Relaxed structures: In0.375Ga0.625As0.3125P0.6875/AlP on GaAs(001)

Each layer is strained to the substrate's lattice, and an alloy is one quasirandom cell.

A superlattice of the two layers (Al24As6Ga15In9P42), relaxed in r2SCAN:
96
Lattice="7.9917 0 0 0 7.9917 0 0 0 32.8584" pbc="T T T"
Ga 0.003 4.045 0.677
Ga 3.992 4.048 0.658
Ga 3.996 7.937 0.671
In 0 7.961 0.725
P 2.011 4.1 1.999
P 5.981 4.102 1.981
P 2.127 7.886 2.104
P 5.865 7.886 2.102
In 5.91 2.037 3.443
In 2.083 2.026 3.461
Ga 2.041 5.964 3.481
Ga 5.949 5.954 3.47
P 7.984 5.996 4.739
As 7.985 1.972 4.945
P 4.002 5.897 4.891
P 4.005 2.097 5.077
Ga 4.001 4.04 6.385
In 7.99 4.084 6.396
In 7.949 7.881 6.446
In 4.033 7.952 6.435
As 2.101 4.03 7.914
As 5.893 4.026 7.918
As 1.995 7.973 8.039
P 5.992 7.969 8.043
Ga 6.003 1.994 9.323
Ga 1.986 2.044 9.359
Ga 2.035 5.962 9.396
Ga 5.957 6.004 9.358
P 7.984 5.895 10.614
P 7.982 2.113 10.665
P 4.005 5.995 10.728
As 4.004 1.991 10.785
Ga 7.981 4.044 12.067
Ga 4.006 4.08 12.115
Ga 3.996 7.898 12.132
In 0.002 7.968 12.059
P 1.992 4.105 13.407
P 6 4.106 13.426
P 2.083 7.882 13.502
P 5.911 7.882 13.502
In 2.053 2.022 14.855
In 5.939 2.018 14.862
Ga 2.006 5.97 14.892
Ga 5.987 5.975 14.899
P 0.002 5.986 16.243
P 3.995 5.968 16.259
As 0.002 1.997 16.416
P 3.994 2.008 16.451
Al 3.995 7.944 17.64
Al 3.996 4.033 17.67
Al 0.001 4.073 17.68
Al 0.002 7.906 17.671
P 2 4.026 18.992
P 5.992 4.026 18.991
P 2.006 7.954 18.979
P 5.987 7.954 18.977
Al 1.997 1.993 20.274
Al 5.995 1.992 20.272
Al 2.005 5.992 20.335
Al 5.987 5.993 20.334
P 0 1.994 21.601
P 3.996 1.995 21.602
P 0 5.993 21.638
P 3.996 5.992 21.652
Al 0 0.005 22.938
Al 3.996 0.007 22.945
Al 0 3.987 22.939
Al 3.996 3.984 22.945
P 1.995 0.003 24.259
P 5.997 0.003 24.259
P 1.996 3.991 24.263
P 5.996 3.991 24.263
Al 1.995 1.994 25.58
Al 5.997 1.994 25.58
Al 1.996 5.996 25.58
Al 5.996 5.996 25.58
P 0 1.995 26.9
P 3.996 1.989 26.888
P 0 5.996 26.911
P 3.996 6.003 26.898
Al 0 0.009 28.231
Al 3.996 0.008 28.229
Al 0 3.988 28.221
Al 3.996 3.989 28.193
P 2.015 3.982 29.519
P 5.977 3.982 29.521
P 1.997 0.017 29.555
P 5.995 0.016 29.557
Al 2.007 5.98 30.822
Al 5.984 5.979 30.825
Al 2.013 2.016 30.886
Al 5.979 2.017 30.889
P 0.002 5.913 32.091
P 3.994 5.995 32.139
P 3.994 1.996 32.242
P 0.001 2.093 32.178
